Relaxed structures from a DFT study of an adlayer of CO on Ni/Si-terminated NiSi(010) (axes b < a < c)

They can include metastable forms and reference structures, such as a clean host or a free molecule. Learned potentials proposed many of the starting structures, and made any amorphous part.

A slab (C10Ni40O10Si40), relaxed in rev-vdW-DF2 with the first 32 atoms held:
100
Lattice="11.2008 0 0 -5.6004 10.3126 0 0 0 22.5" pbc="T T F"
Ni 1.742 0.04 6
Ni 7.342 0.04 6
Si -0.473 0.931 6
Si 5.128 0.931 6
Ni 1.058 2.618 6
Ni 6.659 2.618 6
Si 3.273 3.509 6
Si 8.873 3.509 6
Ni 1.742 5.196 6
Ni 7.343 5.196 6
Si -0.473 6.087 6
Si 5.128 6.087 6
Ni 1.058 7.774 6
Ni 6.659 7.774 6
Si -2.328 8.666 6
Si 3.273 8.666 6
Si 2.328 1.647 7.682
Si 7.928 1.647 7.682
Ni -1.058 2.538 7.682
Ni 4.542 2.538 7.682
Si 0.473 4.225 7.682
Si 6.073 4.225 7.682
Ni -1.742 5.117 7.682
Ni 3.858 5.117 7.682
Si -3.273 6.803 7.682
Si 2.328 6.803 7.682
Ni -1.058 7.695 7.682
Ni 4.542 7.695 7.682
Si 0.473 9.382 7.682
Si 6.073 9.382 7.682
Ni -1.742 10.273 7.682
Ni 3.858 10.273 7.682
Ni 1.751 0.07 9.347
Si 5.145 0.919 9.34
Si 3.244 3.514 9.329
Si 8.856 3.467 9.336
Ni 7.348 5.176 9.324
Si 5.146 6.049 9.343
Si -0.419 6.1 9.302
Si 3.215 8.685 9.302
Ni 7.32 0.066 9.385
Si -0.474 0.951 9.357
Ni 1.057 2.639 9.383
Ni 6.665 2.628 9.364
Ni 1.749 5.214 9.376
Ni 1.058 7.806 9.378
Ni 6.665 7.786 9.353
Si -2.32 8.686 9.355
Ni 4.559 2.537 10.941
Ni -1.71 5.098 10.894
Ni 4.514 7.696 10.868
Si -3.247 6.709 10.965
Ni -1.02 7.653 11.029
Si 6.046 9.4 11.001
Ni 3.806 10.264 11.019
Si 2.292 1.622 11.116
Si 7.906 1.668 11.117
Ni -1.063 2.56 11.057
Si 0.527 4.204 11.111
Si 6.067 4.231 11.079
Ni 3.842 5.084 11.056
Si 2.312 6.782 11.101
Si 0.478 9.391 11.135
Ni -1.734 10.31 11.052
Ni 6.657 7.774 12.397
Si -2.457 8.633 12.442
Si -0.439 0.881 12.552
Si -0.4 5.96 12.636
Si 5.018 6.212 12.637
Si 3.21 8.591 12.611
Si 5.147 1.079 12.687
Si 3.253 3.352 12.673
Si 8.908 3.704 12.68
Ni 7.326 0.061 12.829
Ni 1.026 2.585 12.791
Ni 6.767 2.73 12.797
Ni 1.822 5.157 12.803
Ni 7.209 5.316 12.752
Ni 1.016 7.758 12.784
Ni -3.943 10.29 12.823
C 3.987 1.997 14.047
C -1.222 4.736 14.028
C 4.242 7.547 13.96
C 7.539 6.138 14.325
C 7.887 0.414 14.517
C 6.462 3.242 14.503
C 0.531 8.078 14.497
C 0.794 2.635 14.597
C 2.162 5.375 14.572
C -3.819 10.06 14.615
O 4.506 7.788 15.104
O 3.847 1.94 15.227
O -1.17 4.78 15.219
O -3.57 6.624 15.364
O 8.207 0.627 15.599
O 6.39 3.514 15.617
O 0.25 8.263 15.595
O 0.743 2.573 15.74
O 2.318 5.466 15.706
O -3.833 9.843 15.74

A slab (C12Ni40O12Si40), relaxed in rev-vdW-DF2 with the first 32 atoms held:
104
Lattice="11.2008 0 0 -5.6004 10.3126 0 0 0 22.5" pbc="T T F"
Ni 1.742 0.04 6
Ni 7.342 0.04 6
Si -0.473 0.931 6
Si 5.128 0.931 6
Ni 1.058 2.618 6
Ni 6.659 2.618 6
Si 3.273 3.509 6
Si 8.873 3.509 6
Ni 1.742 5.196 6
Ni 7.343 5.196 6
Si -0.473 6.087 6
Si 5.128 6.087 6
Ni 1.058 7.774 6
Ni 6.659 7.774 6
Si -2.328 8.666 6
Si 3.273 8.666 6
Si 2.328 1.647 7.682
Si 7.928 1.647 7.682
Ni -1.058 2.538 7.682
Ni 4.542 2.538 7.682
Si 0.473 4.225 7.682
Si 6.073 4.225 7.682
Ni -1.742 5.117 7.682
Ni 3.858 5.117 7.682
Si -3.273 6.803 7.682
Si 2.328 6.803 7.682
Ni -1.058 7.695 7.682
Ni 4.542 7.695 7.682
Si 0.473 9.382 7.682
Si 6.073 9.382 7.682
Ni -1.742 10.273 7.682
Ni 3.858 10.273 7.682
Si -0.462 0.919 9.342
Si 5.138 0.919 9.342
Si -0.45 6.104 9.325
Si 5.15 6.104 9.325
Si -2.318 8.684 9.346
Si 3.283 8.684 9.346
Ni 1.748 0.056 9.378
Ni 7.348 0.056 9.377
Ni 1.045 2.615 9.35
Ni 6.645 2.615 9.35
Si 3.259 3.49 9.362
Si 8.859 3.49 9.362
Ni 1.743 5.203 9.386
Ni 7.344 5.203 9.386
Ni 1.072 7.811 9.373
Ni 6.672 7.811 9.373
Ni -1.067 2.487 11.042
Ni 4.534 2.487 11.042
Si 0.437 4.168 11.015
Si 6.037 4.168 11.015
Ni -1.716 5.097 10.998
Ni 3.884 5.097 10.998
Si -3.217 6.837 11.021
Si 2.383 6.837 11.021
Ni -1.746 10.299 11.041
Ni 3.854 10.299 11.041
Si 2.291 1.658 11.076
Si 7.891 1.658 11.076
Ni -1.007 7.719 11.051
Ni 4.593 7.719 11.052
Si -5.082 9.387 11.115
Si 0.519 9.387 11.115
Ni 1.793 5.199 12.446
Ni 7.394 5.199 12.446
Si -0.264 6.121 12.519
Si 5.336 6.121 12.519
Si -2.327 8.741 12.597
Si 3.273 8.742 12.597
Si -0.458 0.922 12.696
Si 5.142 0.922 12.696
Ni 1.079 2.666 12.742
Ni 6.68 2.666 12.742
Ni 1.207 7.779 12.829
Ni 6.808 7.779 12.829
Ni 1.646 0.049 12.854
Ni 7.246 0.049 12.854
Si 3.308 3.057 12.947
Si 8.909 3.057 12.946
C -2.081 4.876 13.102
C 3.52 4.876 13.102
O -1.225 5.622 13.855
O 4.375 5.622 13.855
C 4.103 1.687 14.204
C 9.703 1.687 14.203
C -1.537 8.821 14.314
C 4.062 8.821 14.314
C 0.811 3.379 14.38
C 6.412 3.38 14.38
C 1.618 0.238 14.648
C 7.218 0.238 14.648
C 1.185 7.465 14.601
C 6.786 7.465 14.601
O 4.139 1.603 15.392
O 9.739 1.603 15.392
O -1.351 8.847 15.448
O 4.25 8.847 15.448
O 0.789 3.774 15.46
O 6.391 3.774 15.461
O 1.313 7.221 15.717
O 6.914 7.222 15.717
O 1.452 0.279 15.785
O 7.052 0.279 15.785

A slab (C12Ni40O12Si40), relaxed in rev-vdW-DF2 with the first 32 atoms held:
104
Lattice="11.2008 0 0 -5.6004 10.3126 0 0 0 22.5" pbc="T T F"
Ni 1.742 0.04 6
Ni 7.342 0.04 6
Si -0.473 0.931 6
Si 5.128 0.931 6
Ni 1.058 2.618 6
Ni 6.659 2.618 6
Si 3.273 3.509 6
Si 8.873 3.509 6
Ni 1.742 5.196 6
Ni 7.343 5.196 6
Si -0.473 6.087 6
Si 5.128 6.087 6
Ni 1.058 7.774 6
Ni 6.659 7.774 6
Si -2.328 8.666 6
Si 3.273 8.666 6
Si 2.328 1.647 7.682
Si 7.928 1.647 7.682
Ni -1.058 2.538 7.682
Ni 4.542 2.538 7.682
Si 0.473 4.225 7.682
Si 6.073 4.225 7.682
Ni -1.742 5.117 7.682
Ni 3.858 5.117 7.682
Si -3.273 6.803 7.682
Si 2.328 6.803 7.682
Ni -1.058 7.695 7.682
Ni 4.542 7.695 7.682
Si 0.473 9.382 7.682
Si 6.073 9.382 7.682
Ni -1.742 10.273 7.682
Ni 3.858 10.273 7.682
Si 5.136 0.932 9.344
Si 3.243 3.474 9.312
Si 8.867 3.503 9.344
Ni 1.743 5.181 9.325
Si 5.173 6.091 9.306
Si -2.338 8.685 9.35
Si 3.265 8.696 9.344
Ni 1.725 0.065 9.394
Ni 7.342 0.065 9.377
Si -0.496 0.92 9.38
Ni 1.047 2.622 9.381
Ni 6.66 2.64 9.357
Ni 7.359 5.213 9.371
Si -0.467 6.086 9.359
Ni 1.042 7.793 9.362
Ni 6.669 7.802 9.373
Ni 3.854 5.086 10.911
Ni -1.056 2.535 11.047
Ni 4.579 2.572 10.976
Ni -1.732 5.095 11.032
Si 2.323 6.742 10.96
Ni -1.07 7.679 11.047
Ni 4.552 7.665 10.968
Si 0.459 9.405 11.05
Si 7.883 1.649 11.085
Si 2.356 1.709 11.093
Si 0.51 4.221 11.07
Si 6.089 4.244 11.077
Si -3.279 6.803 11.07
Si 6.045 9.402 11.085
Ni -1.759 10.306 11.056
Ni 3.808 10.257 11.183
Ni 1.079 7.774 12.518
Si -0.317 1.064 12.642
Si 5.098 1.052 12.638
Si 8.835 3.518 12.632
Si 5.1 6.021 12.615
Si -2.476 8.701 12.565
Ni 1.756 5.205 12.724
Ni 7.327 5.273 12.722
Ni 6.573 7.792 12.725
Si 3.273 8.307 12.745
Ni 1.742 0.098 12.766
Ni 1.226 2.684 12.849
Ni 6.734 2.672 12.767
Si 3.451 3.541 12.787
Ni 7.228 0.026 12.854
Si -0.496 5.58 12.957
C -0.695 7.404 13.091
C 3.539 10.072 13.192
O -1.524 8.154 13.882
O 9.936 0.508 13.983
C 4.087 1.926 14.107
C 4.481 4.828 14.061
C -1.32 4.155 14.163
C 7.644 5.745 14.44
C 1.944 5.934 14.366
C 5.89 8.042 14.397
C 1.186 9.936 14.545
C 1.974 0.036 14.558
C 6.789 2.779 14.571
C 1.164 2.894 14.643
O 4.552 4.823 15.248
O 4.078 1.942 15.285
O -1.339 4.006 15.344
O 1.905 6.295 15.46
O 5.477 8.145 15.464
O 7.731 6.001 15.557
O 0.902 9.695 15.631
O 6.961 2.792 15.706
O -3.576 10.246 15.699
O 1.306 2.983 15.777

A slab (C12Ni40O12Si40), relaxed in rev-vdW-DF2 with the first 32 atoms held:
104
Lattice="11.2008 0 0 -5.6004 10.3126 0 0 0 22.5" pbc="T T F"
Ni 1.742 0.04 6
Ni 7.342 0.04 6
Si -0.473 0.931 6
Si 5.128 0.931 6
Ni 1.058 2.618 6
Ni 6.659 2.618 6
Si 3.273 3.509 6
Si 8.873 3.509 6
Ni 1.742 5.196 6
Ni 7.343 5.196 6
Si -0.473 6.087 6
Si 5.128 6.087 6
Ni 1.058 7.774 6
Ni 6.659 7.774 6
Si -2.328 8.666 6
Si 3.273 8.666 6
Si 2.328 1.647 7.682
Si 7.928 1.647 7.682
Ni -1.058 2.538 7.682
Ni 4.542 2.538 7.682
Si 0.473 4.225 7.682
Si 6.073 4.225 7.682
Ni -1.742 5.117 7.682
Ni 3.858 5.117 7.682
Si -3.273 6.803 7.682
Si 2.328 6.803 7.682
Ni -1.058 7.695 7.682
Ni 4.542 7.695 7.682
Si 0.473 9.382 7.682
Si 6.073 9.382 7.682
Ni -1.742 10.273 7.682
Ni 3.858 10.273 7.682
Si 5.138 0.906 9.342
Ni 6.649 2.615 9.346
Si 3.212 3.458 9.309
Si -0.46 6.105 9.34
Si 5.188 6.132 9.286
Ni 1.74 0.047 9.384
Ni 7.347 0.054 9.379
Si -0.469 0.915 9.352
Ni 1.033 2.616 9.36
Si 8.875 3.493 9.367
Ni 1.718 5.202 9.363
Ni 7.371 5.207 9.368
Ni 1.062 7.809 9.376
Ni 6.683 7.816 9.388
Si -2.31 8.683 9.357
Si 3.283 8.679 9.359
Ni 3.849 5.107 10.772
Ni 4.523 2.511 10.986
Si 6.015 4.188 10.966
Ni -1.681 5.089 11.038
Si -3.236 6.802 11.047
Si 2.353 6.822 11.022
Si 2.275 1.645 11.092
Si 7.896 1.663 11.071
Ni -1.053 2.509 11.052
Si 0.502 4.173 11.069
Ni -1.025 7.71 11.075
Ni 4.563 7.688 11.079
Si 0.49 9.402 11.106
Si 6.088 9.371 11.127
Ni -1.767 10.297 11.062
Ni 3.853 10.3 11.056
Ni 1.852 5.196 12.535
Ni 7.351 5.173 12.469
Si 5.205 5.958 12.508
Si -0.257 6.115 12.567
Si -2.425 8.689 12.582
Si 3.216 8.74 12.597
Si -0.441 0.96 12.688
Si 5.093 0.987 12.681
Ni 6.665 2.682 12.716
Ni 7.207 0.087 12.85
Ni 1.135 2.689 12.785
Si 3.386 3.288 12.81
Ni 6.69 7.699 12.821
Ni 1.127 7.832 12.802
Ni 1.636 0.045 12.853
Si 8.901 3.059 12.945
C -2.111 4.878 13.121
C 3.795 5.071 13.516
O -1.25 5.623 13.879
C 4.04 1.825 14.132
C 9.7 1.668 14.194
C 6.395 3.422 14.34
O 3.012 5.642 14.322
C -1.762 8.664 14.349
C 0.836 3.341 14.445
C 3.911 8.745 14.351
C 1.591 0.206 14.649
C 7.156 0.313 14.642
C 6.623 7.409 14.596
C 1.031 7.622 14.592
O 3.989 1.765 15.318
O 9.717 1.574 15.383
O 6.36 3.811 15.424
O 0.763 3.711 15.529
O -1.59 8.675 15.483
O 4.101 8.787 15.482
O 6.706 7.165 15.718
O 1.092 7.47 15.727
O 1.413 0.235 15.784
O 6.958 0.397 15.771

A slab (C12Ni40O12Si40), relaxed in rev-vdW-DF2 with the first 32 atoms held:
104
Lattice="11.2008 0 0 -5.6004 10.3126 0 0 0 22.5" pbc="T T F"
Ni 1.742 0.04 6
Ni 7.342 0.04 6
Si -0.473 0.931 6
Si 5.128 0.931 6
Ni 1.058 2.618 6
Ni 6.659 2.618 6
Si 3.273 3.509 6
Si 8.873 3.509 6
Ni 1.742 5.196 6
Ni 7.343 5.196 6
Si -0.473 6.087 6
Si 5.128 6.087 6
Ni 1.058 7.774 6
Ni 6.659 7.774 6
Si -2.328 8.666 6
Si 3.273 8.666 6
Si 2.328 1.647 7.682
Si 7.928 1.647 7.682
Ni -1.058 2.538 7.682
Ni 4.542 2.538 7.682
Si 0.473 4.225 7.682
Si 6.073 4.225 7.682
Ni -1.742 5.117 7.682
Ni 3.858 5.117 7.682
Si -3.273 6.803 7.682
Si 2.328 6.803 7.682
Ni -1.058 7.695 7.682
Ni 4.542 7.695 7.682
Si 0.473 9.382 7.682
Si 6.073 9.382 7.682
Ni -1.742 10.273 7.682
Ni 3.858 10.273 7.682
Si -0.463 0.918 9.343
Si 5.138 0.919 9.342
Si -0.451 6.104 9.325
Si 5.15 6.104 9.326
Si -2.318 8.684 9.347
Si 3.282 8.684 9.346
Ni 1.747 0.055 9.377
Ni 7.348 0.056 9.378
Ni 1.044 2.615 9.35
Ni 6.645 2.615 9.35
Si 3.259 3.49 9.362
Si 8.859 3.489 9.362
Ni 1.743 5.203 9.386
Ni 7.343 5.202 9.386
Ni 1.072 7.81 9.374
Ni 6.672 7.81 9.373
Ni -1.068 2.486 11.043
Ni 4.533 2.487 11.042
Si 0.436 4.167 11.014
Si 6.037 4.167 11.015
Ni -1.718 5.095 10.997
Ni 3.884 5.097 10.998
Si -3.217 6.836 11.021
Si 2.382 6.836 11.022
Ni -1.748 10.3 11.04
Ni 3.854 10.297 11.042
Si 2.291 1.659 11.075
Si 7.89 1.657 11.077
Ni -1.007 7.718 11.052
Ni 4.591 7.718 11.052
Si -5.081 9.385 11.116
Si 0.516 9.389 11.115
Ni 1.792 5.199 12.446
Ni 7.394 5.199 12.446
Si -0.267 6.117 12.518
Si 5.337 6.122 12.519
Si -2.324 8.742 12.599
Si 3.266 8.739 12.596
Si -0.457 0.921 12.694
Si 5.137 0.922 12.699
Ni 1.078 2.666 12.742
Ni 6.678 2.664 12.744
Ni 1.2 7.778 12.828
Ni 6.811 7.779 12.829
Ni 1.647 0.049 12.852
Ni 7.242 0.048 12.857
Si 3.306 3.061 12.943
Si 8.908 3.05 12.95
C -2.081 4.87 13.101
C 3.519 4.88 13.104
O -1.226 5.617 13.854
O 4.375 5.626 13.855
C 4.097 1.695 14.205
C 9.703 1.674 14.203
C 4.037 8.782 14.32
C -1.525 8.851 14.312
C 0.807 3.372 14.382
C 6.411 3.379 14.381
C 1.615 0.236 14.646
C 1.163 7.46 14.599
C 6.795 7.466 14.601
C 7.212 0.234 14.651
O 4.133 1.616 15.393
O 9.735 1.584 15.391
O -1.347 8.885 15.447
O 0.784 3.762 15.464
O 6.39 3.774 15.461
O 4.228 8.796 15.453
O 1.277 7.212 15.716
O 6.929 7.223 15.717
O 1.447 0.276 15.783
O 7.043 0.273 15.788

A slab (C14Ni40O14Si40), relaxed in rev-vdW-DF2 with the first 32 atoms held:
108
Lattice="11.2008 0 0 -5.6004 10.3126 0 0 0 22.5" pbc="T T F"
Ni 1.742 0.04 6
Ni 7.342 0.04 6
Si -0.473 0.931 6
Si 5.128 0.931 6
Ni 1.058 2.618 6
Ni 6.659 2.618 6
Si 3.273 3.509 6
Si 8.873 3.509 6
Ni 1.742 5.196 6
Ni 7.343 5.196 6
Si -0.473 6.087 6
Si 5.128 6.087 6
Ni 1.058 7.774 6
Ni 6.659 7.774 6
Si -2.328 8.666 6
Si 3.273 8.666 6
Si 2.328 1.647 7.682
Si 7.928 1.647 7.682
Ni -1.058 2.538 7.682
Ni 4.542 2.538 7.682
Si 0.473 4.225 7.682
Si 6.073 4.225 7.682
Ni -1.742 5.117 7.682
Ni 3.858 5.117 7.682
Si -3.273 6.803 7.682
Si 2.328 6.803 7.682
Ni -1.058 7.695 7.682
Ni 4.542 7.695 7.682
Si 0.473 9.382 7.682
Si 6.073 9.382 7.682
Ni -1.742 10.273 7.682
Ni 3.858 10.273 7.682
Si -0.46 0.937 9.335
Si 5.162 0.956 9.318
Si 8.87 3.514 9.346
Si -0.473 6.083 9.345
Si 5.152 6.051 9.337
Ni 6.66 7.773 9.345
Si -2.355 8.63 9.332
Si 3.232 8.67 9.303
Ni 1.733 0.047 9.363
Ni 7.345 0.063 9.357
Ni 1.056 2.64 9.379
Ni 6.667 2.649 9.391
Si 3.283 3.533 9.353
Ni 1.742 5.213 9.392
Ni 7.351 5.204 9.388
Ni 1.046 7.789 9.371
Ni 4.563 7.687 10.894
Ni -1.748 10.261 10.911
Si 2.343 1.649 11.037
Ni 4.562 2.528 11.043
Ni -1.05 7.696 11.037
Ni 3.853 10.257 10.994
Si 7.882 1.609 11.092
Ni -1.092 2.531 11.063
Si 0.472 4.217 11.074
Si 6.068 4.251 11.112
Ni -1.755 5.116 11.065
Ni 3.874 5.151 11.09
Si -3.297 6.803 11.101
Si 2.338 6.835 11.072
Si 6.116 9.309 11.084
Si 0.492 9.379 11.066
Si -0.403 0.884 12.534
Si 5.148 0.817 12.619
Si 3.197 3.51 12.552
Si 8.702 3.532 12.566
Si -0.403 6.123 12.579
Si 3.312 8.616 12.612
Ni 7.378 0.014 12.748
Ni 1.759 0.1 12.672
Ni 1.051 2.644 12.742
Si 5.107 6.302 12.701
Si -2.201 8.789 12.691
Ni 6.585 2.591 12.786
Ni 1.72 5.235 12.777
Ni 1.105 7.808 12.762
Ni 6.871 7.841 12.835
Ni 7.208 5.245 12.856
C 4.09 7.422 14.037
C -1.144 9.869 14.025
C 10.396 0.329 14.263
C 9.076 3.095 14.332
C 3.605 3.151 14.335
C -1 5.936 14.34
C 2.048 0.553 14.394
C 7.604 0.231 14.527
C 0.669 3.011 14.47
C 2.099 5.448 14.536
C 6.287 2.719 14.562
C 7.277 5.407 14.648
C 0.924 7.974 14.556
C -4.423 8.163 14.611
O 4.07 7.526 15.226
O -1.041 9.885 15.215
O 10.359 0.134 15.401
O 2.052 0.712 15.534
O 9.112 2.941 15.476
O 3.625 3.002 15.475
O -1.14 5.844 15.48
O 0.602 3.151 15.61
O 7.619 0.286 15.674
O 6.273 2.734 15.711
O 2.208 5.481 15.678
O 0.931 7.979 15.703
O -4.35 8.314 15.747
O 7.194 5.445 15.794

A slab (C14Ni40O14Si40), relaxed in rev-vdW-DF2 with the first 32 atoms held:
108
Lattice="11.2008 0 0 -5.6004 10.3126 0 0 0 22.5" pbc="T T F"
Ni 1.742 0.04 6
Ni 7.342 0.04 6
Si -0.473 0.931 6
Si 5.128 0.931 6
Ni 1.058 2.618 6
Ni 6.659 2.618 6
Si 3.273 3.509 6
Si 8.873 3.509 6
Ni 1.742 5.196 6
Ni 7.343 5.196 6
Si -0.473 6.087 6
Si 5.128 6.087 6
Ni 1.058 7.774 6
Ni 6.659 7.774 6
Si -2.328 8.666 6
Si 3.273 8.666 6
Si 2.328 1.647 7.682
Si 7.928 1.647 7.682
Ni -1.058 2.538 7.682
Ni 4.542 2.538 7.682
Si 0.473 4.225 7.682
Si 6.073 4.225 7.682
Ni -1.742 5.117 7.682
Ni 3.858 5.117 7.682
Si -3.273 6.803 7.682
Si 2.328 6.803 7.682
Ni -1.058 7.695 7.682
Ni 4.542 7.695 7.682
Si 0.473 9.382 7.682
Si 6.073 9.382 7.682
Ni -1.742 10.273 7.682
Ni 3.858 10.273 7.682
Ni 7.341 0.051 9.349
Si -0.448 0.944 9.318
Si 5.169 0.946 9.315
Si 8.869 3.52 9.344
Si -0.47 6.083 9.346
Si -2.358 8.623 9.326
Si 3.239 8.64 9.314
Ni 1.738 0.047 9.352
Ni 1.061 2.644 9.373
Ni 6.667 2.648 9.388
Si 3.279 3.536 9.351
Ni 1.742 5.216 9.399
Ni 7.345 5.206 9.385
Si 5.137 6.071 9.352
Ni 1.051 7.783 9.379
Ni 6.652 7.778 9.359
Ni -1.75 10.248 10.898
Ni 3.834 10.253 10.913
Si 2.337 1.637 11.033
Ni -1.079 2.524 11.034
Ni 4.556 2.522 11.028
Ni -1.058 7.694 11.042
Ni 4.569 7.706 10.975
Si 7.893 1.605 11.082
Si 0.473 4.215 11.085
Si 6.069 4.241 11.101
Ni -1.746 5.128 11.066
Ni 3.868 5.147 11.092
Si -3.3 6.802 11.096
Si 2.355 6.854 11.095
Si 0.5 9.356 11.077
Si 6.078 9.362 11.064
Si 3.178 3.477 12.546
Si 8.714 3.509 12.539
Ni 1.738 0.09 12.649
Si 5.127 0.809 12.611
Si -0.461 0.861 12.567
Si -0.359 6.14 12.569
Ni 7.357 0.015 12.725
Ni 1.016 2.615 12.726
Si 5.123 6.241 12.691
Si -2.235 8.789 12.673
Ni 6.577 2.588 12.762
Ni 1.745 5.221 12.786
Ni 7.248 5.235 12.836
Ni 1.179 7.811 12.816
Ni 6.818 7.837 12.806
Si 3.445 8.692 12.777
C -1.183 9.856 14.02
C 4.506 10.049 14.022
C 4.075 7.195 14.111
C 3.529 2.964 14.304
C 9.061 2.955 14.283
C -0.888 5.86 14.336
C 1.912 0.443 14.407
C 7.487 0.309 14.499
C 6.239 2.832 14.521
C 0.624 2.909 14.465
C 2.062 5.345 14.56
C 7.427 5.398 14.622
C 0.973 7.973 14.609
C 6.735 8.081 14.597
O -1.096 9.874 15.209
O 4.568 10.069 15.21
O 4.078 7.247 15.294
O 9.102 2.748 15.416
O 3.542 2.764 15.438
O -0.996 5.728 15.475
O 7.447 0.387 15.644
O 1.874 0.552 15.55
O 0.553 3.029 15.606
O 6.203 2.913 15.666
O 2.124 5.329 15.707
O -4.385 8.172 15.737
O 7.423 5.426 15.771
O 0.983 7.974 15.756

A slab (C14Ni40O14Si40), relaxed in rev-vdW-DF2 with the first 32 atoms held:
108
Lattice="11.2008 0 0 -5.6004 10.3126 0 0 0 22.5" pbc="T T F"
Ni 1.742 0.04 6
Ni 7.342 0.04 6
Si -0.473 0.931 6
Si 5.128 0.931 6
Ni 1.058 2.618 6
Ni 6.659 2.618 6
Si 3.273 3.509 6
Si 8.873 3.509 6
Ni 1.742 5.196 6
Ni 7.343 5.196 6
Si -0.473 6.087 6
Si 5.128 6.087 6
Ni 1.058 7.774 6
Ni 6.659 7.774 6
Si -2.328 8.666 6
Si 3.273 8.666 6
Si 2.328 1.647 7.682
Si 7.928 1.647 7.682
Ni -1.058 2.538 7.682
Ni 4.542 2.538 7.682
Si 0.473 4.225 7.682
Si 6.073 4.225 7.682
Ni -1.742 5.117 7.682
Ni 3.858 5.117 7.682
Si -3.273 6.803 7.682
Si 2.328 6.803 7.682
Ni -1.058 7.695 7.682
Ni 4.542 7.695 7.682
Si 0.473 9.382 7.682
Si 6.073 9.382 7.682
Ni -1.742 10.273 7.682
Ni 3.858 10.273 7.682
Si -0.443 0.952 9.321
Si 5.158 0.952 9.321
Si -0.46 6.07 9.344
Si 5.141 6.07 9.344
Si -2.365 8.639 9.311
Si 3.235 8.639 9.311
Ni 1.741 0.054 9.352
Ni 7.341 0.054 9.352
Ni 1.064 2.646 9.392
Ni 6.664 2.646 9.392
Si 3.276 3.524 9.356
Si 8.877 3.524 9.356
Ni 1.743 5.209 9.383
Ni 7.344 5.209 9.383
Ni 1.054 7.784 9.358
Ni 6.654 7.784 9.358
Ni -1.746 10.242 10.905
Ni 3.854 10.242 10.905
Ni -1.043 7.703 10.965
Ni 4.557 7.703 10.965
Si 2.329 1.618 11.064
Si 7.93 1.618 11.064
Ni -1.067 2.526 11.061
Ni 4.533 2.526 11.061
Si 0.459 4.243 11.094
Si 6.059 4.243 11.094
Ni -1.752 5.154 11.069
Ni 3.848 5.154 11.069
Si -3.281 6.83 11.093
Si 2.319 6.83 11.093
Si 0.499 9.353 11.063
Si 6.099 9.353 11.063
Si 3.124 3.544 12.543
Si 8.725 3.544 12.543
Si -0.416 0.822 12.562
Si 5.184 0.822 12.562
Ni 1.801 0.029 12.686
Ni 7.401 0.029 12.686
Ni 1.003 2.601 12.743
Ni 6.604 2.601 12.743
Si -0.485 6.22 12.656
Si 5.116 6.22 12.656
Ni 1.629 5.249 12.824
Ni 7.23 5.249 12.824
Ni 1.177 7.836 12.776
Ni 6.778 7.836 12.776
Si -2.146 8.66 12.78
Si 3.455 8.66 12.78
C -1.063 9.994 14.009
C 4.537 9.994 14.009
C -1.56 7.087 14.092
C 4.04 7.087 14.092
C 3.466 3.217 14.348
C 9.066 3.217 14.348
C 2.011 0.408 14.434
C 7.611 0.408 14.434
C 0.6 2.793 14.496
C 6.2 2.792 14.496
C 1.719 5.39 14.62
C 7.32 5.39 14.62
C 1.055 8.089 14.565
C 6.655 8.089 14.565
O -0.981 10.025 15.196
O 4.619 10.025 15.196
O -1.6 7.065 15.274
O 4.001 7.065 15.274
O 3.471 3.069 15.488
O 9.072 3.069 15.488
O 2.018 0.535 15.576
O 7.619 0.535 15.576
O 0.522 2.845 15.64
O 6.122 2.844 15.64
O 1.14 8.174 15.704
O 6.74 8.174 15.704
O 1.653 5.412 15.766
O 7.253 5.412 15.766
